Relaxed structures from a DFT study of these cases:
- the reaction O-H* + Hf(NMe2)4 → O-Hf(NMe2)3* + HNMe2 (Hf(NMe2)4 = tetrakis(dimethylamido)hafnium) at a full inhibitor layer of bis(dimethylamino)dimethylsilane (bound by SiMe2(NMe2)2 + H* → SiC4H12N* + C2H7N; 2.0 per nm²), less one molecule per cell, on amorphous TiO2 with 4.1 OH per nm²
- the reaction O-[C4H12NSi]* + Hf(NMe2)4 → O-Hf(NMe2)3* + [C4H12NSi]NMe2* (Hf(NMe2)4 = tetrakis(dimethylamido)hafnium) at a full inhibitor layer of bis(dimethylamino)dimethylsilane (bound by SiMe2(NMe2)2 + H* → SiC4H12N* + C2H7N; 2.0 per nm²), less one molecule per cell, on amorphous TiO2 with 4.1 OH per nm²
- the reaction O-[C4H12NSi]* + Hf(NMe2)4 → O-Hf(NMe2)3* + [C4H12NSi]NMe2* (Hf(NMe2)4 = tetrakis(dimethylamido)hafnium) at a full inhibitor layer of bis(dimethylamino)dimethylsilane (bound by SiMe2(NMe2)2 + H* → SiC4H12N* + C2H7N; 2.0 per nm²) on amorphous TiO2 with 4.1 OH per nm²
- the reaction O-H* + Hf(NMe2)4 → O-Hf(NMe2)3* + HNMe2 (Hf(NMe2)4 = tetrakis(dimethylamido)hafnium) at a full inhibitor layer of bis(dimethylamino)dimethylsilane (bound by SiMe2(NMe2)2 + H* → SiC4H12N* + C2H7N; 2.0 per nm²) on amorphous TiO2 with 4.1 OH per nm²
- tetrakis(dimethylamido)hafnium adsorbed on a full inhibitor layer of bis(dimethylamino)dimethylsilane (bound by SiMe2(NMe2)2 + H* → SiC4H12N* + C2H7N; 2.0 per nm²) on amorphous TiO2 with 4.1 OH per nm²
- tetrakis(dimethylamido)hafnium adsorbed on a full inhibitor layer of bis(dimethylamino)dimethylsilane (bound by SiMe2(NMe2)2 + H* → SiC4H12N* + C2H7N; 2.0 per nm²), less one molecule per cell, on amorphous TiO2 with 4.1 OH per nm²

They can include metastable forms and reference structures, such as a clean host or a free molecule. Learned potentials proposed many of the starting structures, and made any amorphous part.

A slab (C16H52HfN6O75Si2Ti36), relaxed in r2SCAN+rVV10 with the first 47 atoms held:
188
Lattice="13 0 0 -6.5 11.2583 0 0 0 30" pbc="T T F"
O 7.145 3.862 6
O -3.152 5.491 6.403
O 4.19 3.112 6.476
O 3.922 0.177 6.751
Ti 8.773 4.061 6.781
O -2.293 8.465 6.923
O 9.6 2.466 7.042
Ti 5.65 3.967 7.07
Ti -2.344 6.75 7.475
Ti 3.905 1.723 7.724
O 5.365 5.664 7.66
Ti -2.189 10.043 7.885
O -0.652 6.258 7.987
Ti 9.406 1.253 8.396
O 8.118 4.448 8.43
O 4.618 8.38 8.356
O 4.009 11.092 8.418
O 5.609 2.754 8.466
O 7.615 0.843 8.588
O 2.293 1.978 8.579
O -0.467 9.516 8.633
O -3.709 9.711 8.83
Ti 5.281 6.845 9.042
O 4.681 0.531 9.054
O -3.212 6.684 9.059
O 7.301 7.459 9.077
O 1.489 4.777 9.332
O 6.505 10.214 9.357
Ti 4.756 9.804 9.48
Ti 6.247 1.338 9.596
Ti 8.244 5.801 9.605
Ti 0.101 5.889 9.558
Ti -5.105 9.102 9.731
O 9.809 2.031 9.945
O 3.756 6.204 9.909
Ti 1.299 1.832 10.098
Ti 0.307 9.35 10.187
O 2.165 9.78 10.227
O -0.526 1.768 10.281
O 6.402 5.481 10.282
O 0.693 7.411 10.531
Ti 2.87 4.807 10.566
O -1.097 5.112 10.661
O 4.293 3.589 10.766
O 5.373 8.192 10.752
O -0.17 11.157 10.923
O 1.778 0.325 10.963
O 6.791 2.595 11.053
Ti 10.991 1.419 11.198
O 8.898 5.045 11.158
O 1.803 3.086 11.337
O -1.355 8.972 11.342
O 4.393 10.723 11.275
Ti 5.806 4.265 11.441
O -4.429 8.7 11.411
Ti -2.452 4.939 11.829
Ti 2.664 10.138 11.96
O 10.681 3.049 12.15
O 1.956 5.509 12.116
O 8.762 0.711 12.162
Ti 1.509 7.307 12.313
Ti -2.888 8.556 12.286
O 4.685 5.585 12.379
Ti 5.077 7.503 12.365
O 3.129 8.118 12.369
O 0.95 9.339 12.437
O -2.435 6.765 12.502
Ti 2.168 0.098 12.727
Ti 7.44 1.852 12.656
Ti -0.749 10.38 12.68
O -2.712 10.527 12.765
O 6.813 6.98 12.97
O 11.947 1.205 13.077
Ti 1.875 3.432 13.206
O 6.353 3.907 13.316
O 6.175 0.809 13.394
O 5.461 8.95 13.509
O -5.577 10.331 13.543
O 2.17 1.671 13.568
O -2.167 4.765 13.774
Ti -1.442 2.993 13.865
O 0.508 6.926 13.902
Ti 5.449 10.818 13.935
O 0.282 3.677 13.983
H 0.221 6.002 13.984
O -3.774 8.187 14.017
Ti 7.311 8.358 13.992
O 3.535 10.526 14.027
O 8.356 2.592 14.123
Ti 4.791 4.943 14.207
O -0.968 9.333 14.191
O 3.253 4.03 14.252
Ti -2.942 6.434 14.388
H 7.118 0.349 14.709
O 4.385 6.66 14.69
Ti 7.49 4.103 15.031
O 8.537 5.535 15.005
H -3.256 10.248 15.335
O 7.83 0.293 15.374
O 10.767 2.443 15.355
O -1.735 6.949 15.511
Ti -0.258 8.251 15.471
O 1.502 8.846 15.48
H 2.734 0.675 15.6
O 5.91 11.108 15.609
O 5.898 4.604 15.694
O 6.799 7.998 15.681
Ti 2.769 10.1 15.666
Ti 9.081 1.744 15.778
Ti 5.073 7.573 16.132
C -3.527 10.993 16.094
H 1.257 2.278 16.276
H 2.147 5.777 16.279
O 4.057 9.011 16.436
H -0.088 4.826 16.49
O 8.158 3.086 16.648
H 4.059 2.527 16.665
H -2.636 11.144 16.709
O 9.653 0.371 16.824
H 5.824 0.583 16.878
N -4.632 10.533 16.914
Si 0.357 0.067 16.979
H -0.354 2.419 16.965
H -3.899 8.56 17.002
C 0.605 1.91 17.072
H 2.527 7.288 17.116
O -0.693 9.013 17.105
C 1.946 6.373 17.175
N 0.517 6.691 17.254
C -0.249 5.447 17.376
H 8.934 5.307 17.532
H -1.314 5.652 17.453
H 7.85 6.692 17.54
C 4.263 2.703 17.73
O 5.057 6.596 17.651
C -4.263 9.353 17.667
H 5.673 5.851 17.782
C 5.904 0.923 17.915
H 4.104 3.765 17.927
H 1.055 2.194 18.027
H 10.446 3.411 17.993
H 2.283 5.802 18.049
N 5.608 2.329 18.084
H 6.951 0.699 18.207
C 8.329 5.943 18.181
H -5.108 8.961 18.23
H 9.445 1.335 18.347
H 3.524 2.122 18.303
H 0.078 4.87 18.253
Si 0.006 8.072 18.25
H 2.192 9.312 18.372
H -3.447 9.584 18.368
C 5.888 10.694 18.434
H 4.876 11.095 18.361
H 5.268 0.276 18.539
H 5.789 9.607 18.452
Hf 7.296 3.135 18.757
N 7.359 5.166 18.944
H 9.006 6.476 18.863
C 10.45 2.971 18.991
N 9.333 2.01 19.12
H 11.413 2.474 19.145
H -2.129 7.162 19.09
C 1.453 8.909 19.067
H 6.35 11.014 19.372
C -1.227 7.569 19.545
H 6.362 6.899 19.631
H 10.342 3.769 19.73
H 1.98 8.221 19.734
H 1.075 9.735 19.677
C 6.805 5.977 20.021
H -1.52 8.44 20.136
H -0.816 6.822 20.229
H 10.389 0.611 20.311
C 9.478 1.213 20.355
H 8.616 0.559 20.473
H 5.12 1.625 20.491
H 6.027 5.427 20.55
N 6.821 2.825 20.738
H 7.586 6.261 20.742
H 9.531 1.875 21.215
C 5.733 2.043 21.287
H 8.42 4.011 21.431
C 7.579 3.425 21.815
H 6.101 1.216 21.916
H 5.084 2.658 21.929
H 6.956 4.108 22.412
H 7.978 2.673 22.514

A slab (C14H45HfN5O75Si2Ti36), relaxed in r2SCAN+rVV10 with the first 47 atoms held:
178
Lattice="13 0 0 -6.5 11.2583 0 0 0 30" pbc="T T F"
O 7.145 3.862 6
O -3.152 5.491 6.403
O 4.19 3.112 6.476
O 3.922 0.177 6.751
Ti 8.773 4.061 6.781
O -2.293 8.465 6.923
O 9.6 2.466 7.042
Ti 5.65 3.967 7.07
Ti -2.344 6.75 7.475
Ti 3.905 1.723 7.724
O 5.365 5.664 7.66
Ti -2.189 10.043 7.885
O -0.652 6.258 7.987
Ti 9.406 1.253 8.396
O 8.118 4.448 8.43
O 4.618 8.38 8.356
O 4.009 11.092 8.418
O 5.609 2.754 8.466
O 7.615 0.843 8.588
O 2.293 1.978 8.579
O -0.467 9.516 8.633
O -3.709 9.711 8.83
Ti 5.281 6.845 9.042
O 4.681 0.531 9.054
O -3.212 6.684 9.059
O 7.301 7.459 9.077
O 1.489 4.777 9.332
O 6.505 10.214 9.357
Ti 4.756 9.804 9.48
Ti 6.247 1.338 9.596
Ti 8.244 5.801 9.605
Ti 0.101 5.889 9.558
Ti -5.105 9.102 9.731
O 9.809 2.031 9.945
O 3.756 6.204 9.909
Ti 1.299 1.832 10.098
Ti 0.307 9.35 10.187
O 2.165 9.78 10.227
O -0.526 1.768 10.281
O 6.402 5.481 10.282
O 0.693 7.411 10.531
Ti 2.87 4.807 10.566
O -1.097 5.112 10.661
O 4.293 3.589 10.766
O 5.373 8.192 10.752
O -0.17 11.157 10.923
O 1.778 0.325 10.963
O 6.785 2.601 11.057
Ti 10.99 1.412 11.199
O 8.896 5.047 11.16
O 1.801 3.086 11.335
O -1.357 8.976 11.334
O 4.404 10.707 11.275
Ti 5.799 4.27 11.44
O -4.423 8.699 11.407
Ti -2.451 4.939 11.83
Ti 2.678 10.112 11.962
O 8.785 0.69 12.125
O 10.686 3.046 12.139
O 1.952 5.505 12.106
Ti 1.5 7.301 12.316
Ti -2.882 8.558 12.29
O 4.682 5.585 12.439
Ti 5.088 7.503 12.358
O 3.133 8.094 12.385
O 0.955 9.33 12.434
O -2.424 6.766 12.502
Ti 7.463 1.807 12.626
Ti 2.156 0.089 12.727
Ti -0.748 10.364 12.691
O -2.72 10.535 12.763
O 6.816 6.979 12.971
O 11.923 1.192 13.094
Ti 1.849 3.423 13.2
O 6.358 3.924 13.31
O 6.202 0.789 13.403
O 5.436 8.919 13.536
O -5.604 10.318 13.524
O 2.157 1.668 13.564
O -2.198 4.755 13.773
Ti -1.473 2.978 13.874
O 0.502 6.904 13.896
O 0.258 3.667 13.977
H 0.218 5.978 13.978
O -3.781 8.189 14.011
Ti 7.308 8.358 14.001
O 3.511 10.519 14.014
Ti 5.428 10.8 13.952
O 8.399 2.556 14.073
O 3.236 4.044 14.228
O -1.001 9.291 14.158
Ti 4.785 4.915 14.252
Ti -2.946 6.439 14.382
H 7.089 0.378 14.772
Ti 7.549 4.065 14.883
O 4.475 6.545 14.919
O 8.504 5.555 14.974
O 7.799 0.308 15.439
O 10.722 2.443 15.355
O 1.481 8.856 15.438
H -3.434 10.236 15.399
O -1.753 6.941 15.515
Ti -0.264 8.238 15.477
H 2.525 0.666 15.596
O 5.888 11.05 15.628
O 6.837 8.031 15.707
Ti 2.758 10.098 15.663
O 5.916 4.343 15.76
Ti 9.067 1.719 15.859
C -3.675 11.023 16.128
H 2.167 5.848 16.163
H 3.869 2.602 16.274
Ti 5.147 7.612 16.28
H -0.005 4.798 16.371
O 4.032 9.001 16.419
H 0.693 2.355 16.453
O 8.034 3.13 16.545
H -2.742 11.237 16.667
O 9.699 0.355 16.801
H 2.561 3.557 16.981
H 2.503 7.354 17.021
N -4.714 10.594 17.045
Si 0.206 0 17.092
C 1.959 6.418 17.074
O -0.684 8.994 17.099
C 3.394 2.881 17.218
N 0.517 6.675 17.176
H -4.03 8.597 17.152
C 0.204 1.846 17.287
H -0.831 2.191 17.314
C -0.187 5.389 17.273
H -1.26 5.533 17.369
H 8.126 6.01 17.391
H 2.959 1.97 17.652
Hf 6.336 3.601 17.809
C -4.283 9.44 17.808
H 2.328 5.844 17.931
O 5.24 6.819 17.872
N 4.338 3.488 18.119
H 0.18 4.81 18.13
H 0.705 2.147 18.209
Si -0.033 8 18.237
H 5.844 6.206 18.378
H -3.382 9.684 18.387
C 8.209 5.881 18.474
H -5.062 9.115 18.497
H 2.14 9.218 18.456
H 5.724 9.405 18.504
C 5.77 10.494 18.5
H 4.745 10.867 18.472
H -0.398 11.192 18.561
H 9.181 5.413 18.691
H 8.464 0.773 18.939
H 4.778 1.064 18.865
N 6.682 1.937 18.929
H 8.214 6.884 18.919
H -2.248 7.139 18.877
N 7.106 5.086 19.007
C 1.405 8.768 19.127
C 5.8 0.81 19.152
H 8.691 2.502 19.236
H 2.814 4.311 19.324
C 8.019 1.655 19.419
C 3.747 3.736 19.415
C -1.35 7.444 19.417
H 6.235 10.814 19.438
H 1.932 8.022 19.728
H 1.049 9.551 19.8
H 3.498 2.798 19.937
H -1.025 6.613 20.048
H 4.418 4.313 20.055
H -1.625 8.275 20.071
H 5.795 0.511 20.212
H 8.009 1.476 20.504
C 7.156 5.043 20.46
H 8.145 4.717 20.81
H 6.419 4.342 20.853
H 6.961 6.033 20.894

A slab (C8H28N2O75Si2Ti36), relaxed in r2SCAN+rVV10 with the first 47 atoms held:
151
Lattice="13 0 0 -6.5 11.2583 0 0 0 27.5" pbc="T T F"
O 7.145 3.862 6
O -3.152 5.491 6.403
O 4.19 3.112 6.476
O 3.922 0.177 6.751
Ti 8.773 4.061 6.781
O -2.293 8.465 6.923
O 9.6 2.466 7.042
Ti 5.65 3.967 7.069
Ti -2.344 6.75 7.476
Ti 3.905 1.723 7.724
O 5.365 5.664 7.66
Ti -2.189 10.043 7.885
O -0.652 6.258 7.987
Ti 9.406 1.253 8.396
O 8.118 4.448 8.43
O 4.618 8.38 8.356
O 4.009 11.092 8.418
O 5.609 2.754 8.466
O 7.615 0.843 8.588
O 2.293 1.978 8.579
O -0.467 9.516 8.633
O -3.709 9.711 8.83
Ti 5.281 6.845 9.042
O 4.681 0.531 9.054
O -3.212 6.684 9.059
O 7.301 7.459 9.077
O 1.489 4.777 9.332
O 6.505 10.214 9.357
Ti 4.756 9.804 9.48
Ti 6.247 1.338 9.596
Ti 8.244 5.801 9.605
Ti 0.101 5.889 9.558
Ti -5.105 9.102 9.731
O 9.809 2.031 9.945
O 3.756 6.204 9.909
Ti 1.299 1.832 10.098
Ti 0.307 9.35 10.187
O 2.165 9.78 10.227
O -0.526 1.768 10.281
O 6.402 5.481 10.282
O 0.693 7.411 10.531
Ti 2.87 4.807 10.566
O -1.097 5.112 10.661
O 4.293 3.589 10.766
O 5.373 8.192 10.752
O -0.17 11.157 10.923
O 1.778 0.325 10.963
O 6.788 2.584 11.067
Ti 10.988 1.419 11.195
O 8.9 5.036 11.155
O 1.805 3.081 11.343
O -1.36 8.976 11.32
O 4.395 10.723 11.271
Ti 5.805 4.262 11.446
O -4.417 8.728 11.42
Ti -2.454 4.942 11.831
Ti 2.668 10.132 11.954
O 10.688 3.049 12.149
O 1.949 5.512 12.104
O 8.777 0.715 12.16
Ti 1.508 7.303 12.31
Ti -2.866 8.567 12.296
O 4.676 5.591 12.368
Ti 5.072 7.505 12.362
O 3.127 8.123 12.361
O 0.951 9.341 12.432
O -2.442 6.764 12.505
Ti 2.173 0.098 12.726
Ti 7.456 1.844 12.667
Ti -0.738 10.384 12.677
O -2.7 10.554 12.764
O 6.809 6.982 12.952
O 11.93 1.196 13.086
Ti 1.865 3.412 13.209
O 6.317 3.9 13.322
O 6.235 0.772 13.438
O 5.469 8.972 13.483
O 2.187 1.661 13.585
O -5.57 10.349 13.576
O -2.208 4.753 13.785
Ti -1.473 2.999 13.88
O 0.516 6.9 13.898
Ti 5.449 10.824 13.936
O 0.253 3.665 13.958
H 0.235 5.974 13.976
O -3.767 8.206 14.02
Ti 7.324 8.36 13.968
O 3.531 10.519 14.021
O 8.377 2.614 14.118
O -1.014 9.255 14.12
O 3.222 4.058 14.246
Ti 4.768 4.958 14.196
Ti -2.962 6.445 14.391
O 4.374 6.7 14.663
H 7.111 0.362 14.872
Ti 7.475 4.148 15.05
O 8.504 5.601 14.998
O 10.78 2.425 15.4
Ti -0.287 8.227 15.437
O 1.494 8.865 15.407
O 7.861 0.336 15.497
O -1.733 6.929 15.509
O 6.791 8.029 15.649
Ti 2.746 10.088 15.639
O 5.893 11.164 15.622
O 5.858 4.659 15.688
Ti 9.044 1.859 15.803
H 1.939 1.76 16.074
Ti 5.062 7.61 16.101
H 2.241 5.968 16.342
H 0.473 2.686 16.37
H 0.077 4.834 16.355
O 8.152 3.191 16.54
O 4.065 9.065 16.452
H -4.357 10.069 16.694
C 1.111 1.9 16.772
O 9.699 0.364 16.89
Si 0.213 0.299 17.007
O -0.729 9.023 17.03
C 1.932 6.503 17.246
N 0.478 6.702 17.23
H 10.623 0.371 17.329
C -0.175 5.389 17.263
H -1.256 5.484 17.309
H 2.45 7.456 17.271
H 5.444 5.723 17.456
C -5.085 10.234 17.493
O 5.069 6.605 17.607
H 1.527 2.25 17.72
H 7.465 9.269 17.721
H -1.21 2.583 18.047
H 0.177 4.804 18.124
H 2.247 5.916 18.116
N 11.964 0.493 18.234
Si -0.209 8.016 18.219
H -4.529 10.576 18.372
H -2.444 7.049 18.596
H 1.899 9.264 18.629
H 5.331 9.707 18.733
C 11.728 1.814 18.816
H 10.722 1.848 19.247
C -1.641 7.42 19.236
C 1.104 8.837 19.245
C 5.248 10.682 19.211
H -0.555 2.054 19.612
H 4.238 10.762 19.623
H -2.044 8.251 19.82
H 0.66 9.654 19.818
H -1.359 6.626 19.931
H 1.566 8.141 19.949
H 5.963 10.732 20.041

A slab (C16H52HfN6O75Si2Ti36), relaxed in r2SCAN+rVV10 with the first 47 atoms held:
188
Lattice="13 0 0 -6.5 11.2583 0 0 0 30" pbc="T T F"
O 7.145 3.862 6
O -3.152 5.491 6.403
O 4.19 3.112 6.476
O 3.922 0.177 6.751
Ti 8.773 4.061 6.781
O -2.293 8.465 6.923
O 9.6 2.466 7.042
Ti 5.65 3.967 7.07
Ti -2.344 6.75 7.475
Ti 3.905 1.723 7.724
O 5.365 5.664 7.66
Ti -2.189 10.043 7.885
O -0.652 6.258 7.987
Ti 9.406 1.253 8.396
O 8.118 4.448 8.43
O 4.618 8.38 8.356
O 4.009 11.092 8.418
O 5.609 2.754 8.466
O 7.615 0.843 8.588
O 2.293 1.978 8.579
O -0.467 9.516 8.633
O -3.709 9.711 8.83
Ti 5.281 6.845 9.042
O 4.681 0.531 9.054
O -3.212 6.684 9.059
O 7.301 7.459 9.077
O 1.489 4.777 9.332
O 6.505 10.214 9.357
Ti 4.756 9.804 9.48
Ti 6.247 1.338 9.596
Ti 8.244 5.801 9.605
Ti 0.101 5.889 9.558
Ti -5.105 9.102 9.731
O 9.809 2.031 9.945
O 3.756 6.204 9.909
Ti 1.299 1.832 10.098
Ti 0.307 9.35 10.187
O 2.165 9.78 10.227
O -0.526 1.768 10.281
O 6.402 5.481 10.282
O 0.693 7.411 10.531
Ti 2.87 4.807 10.566
O -1.097 5.112 10.661
O 4.293 3.589 10.766
O 5.373 8.192 10.752
O -0.17 11.157 10.923
O 1.778 0.325 10.963
O 6.796 2.589 11.063
Ti 10.983 1.42 11.199
O 8.908 5.056 11.161
O 1.817 3.079 11.333
O 4.411 10.718 11.278
Ti 5.809 4.255 11.442
O -4.435 8.725 11.422
O -1.346 8.971 11.351
Ti -2.445 4.956 11.84
Ti 2.671 10.125 11.954
O 8.811 0.723 12.145
O 1.952 5.502 12.108
O 10.677 3.065 12.154
Ti 1.502 7.302 12.317
Ti -2.879 8.571 12.284
O 4.673 5.577 12.373
Ti 5.062 7.491 12.35
O 3.133 8.115 12.359
O 0.969 9.341 12.44
O -2.429 6.776 12.518
Ti 2.176 0.084 12.724
Ti 7.48 1.838 12.652
Ti -0.719 10.351 12.729
O -2.705 10.528 12.784
O 6.808 6.966 12.946
O 11.904 1.199 13.079
Ti 1.887 3.408 13.194
O 6.328 3.897 13.325
O 6.281 0.767 13.431
O 5.463 8.944 13.482
O 2.214 1.653 13.568
O -5.589 10.345 13.563
O -2.145 4.785 13.801
Ti -1.468 3.002 13.873
O 0.268 3.612 13.924
H 0.135 6.076 13.917
O 0.517 6.967 13.892
Ti 5.426 10.804 13.89
O -3.768 8.213 14.016
Ti 7.315 8.344 13.956
O 3.506 10.484 14.002
O 8.398 2.614 14.118
Ti 4.772 4.947 14.197
O -0.947 9.331 14.207
O 3.229 4.042 14.266
Ti -2.934 6.473 14.406
O 4.356 6.684 14.668
H 7.137 0.371 14.896
Ti 7.492 4.158 15.032
O 8.539 5.6 14.982
O 10.795 2.455 15.413
O 7.884 0.353 15.526
H 5.223 1.43 15.559
O -1.758 7.005 15.568
O 6.79 7.985 15.639
O 1.471 8.903 15.568
O 5.824 11.141 15.583
O 5.885 4.685 15.685
H 0.748 5.169 15.689
Ti -0.329 8.326 15.659
Ti 2.769 10.088 15.656
H -1.996 11.077 15.714
Ti 9.066 1.879 15.797
H 3.508 1.277 15.894
H 1.598 1.988 15.9
C 4.486 0.833 16.117
Ti 5.064 7.581 16.101
H 2.393 6.516 16.246
H -4.395 10.147 16.201
O 4.087 9.047 16.448
H 0.105 2.66 16.538
O 8.166 3.205 16.537
H -0.839 5.143 16.467
C 0.223 5.289 16.635
C 0.903 1.949 16.738
Si 0.219 0.248 16.93
O 9.746 0.363 16.886
O -0.878 9.264 17.047
C -4.932 10.264 17.147
N 0.52 6.641 17.177
H 10.658 0.314 17.316
H 0.609 4.518 17.304
C 2.002 6.671 17.254
H 5.604 2.791 17.448
N 4.777 0.849 17.538
H 5.438 5.703 17.471
H -5.264 9.273 17.451
H 1.442 2.258 17.639
O 5.055 6.582 17.62
H 2.374 7.621 17.612
H 3.884 2.747 17.841
H 2.385 5.869 17.894
H -4.212 10.642 17.879
C 4.841 2.223 17.999
H -2.629 7.153 18.006
H -2.245 5.442 18.067
H 7.651 0.599 18.209
N 12.072 0.285 18.26
H -1.163 2.381 18.328
C -2.102 6.393 18.584
H 1.601 9.196 18.596
H 5.631 9.457 18.585
Hf -1.298 10.448 18.653
Si -0.292 6.755 18.775
C 11.827 1.522 18.999
H 5.088 2.271 19.061
C 5.391 10.375 19.119
C 7.613 0.835 19.275
H 7.603 1.933 19.363
H 0.478 4.472 19.412
H 4.346 10.304 19.443
H 10.839 1.477 19.469
H -2.573 6.286 19.563
N -0.062 8.333 19.599
C 1.343 8.805 19.582
H 8.558 0.478 19.719
H -0.429 1.686 19.791
H 2.053 8.01 19.843
N 6.452 0.234 19.89
H 1.94 0.364 19.896
C 0.467 5.452 19.893
H -3.331 8.197 19.89
H -4.768 9.212 19.912
N -2.932 10.258 19.883
H 6.024 10.44 20.014
H 3.54 1.103 20.074
H 1.494 5.68 20.187
C 2.943 0.228 20.338
C -3.735 9.127 20.282
H 1.447 9.616 20.3
H -0.123 5.35 20.805
C -0.47 8.206 21.018
H -1.456 7.749 21.096
C 6.338 0.591 21.281
H 2.814 0.227 21.432
H 6.304 1.684 21.416
H -3.795 9.04 21.379
H -0.522 9.2 21.462
H 0.243 7.604 21.594
H 5.429 0.171 21.717
H 7.197 0.231 21.875
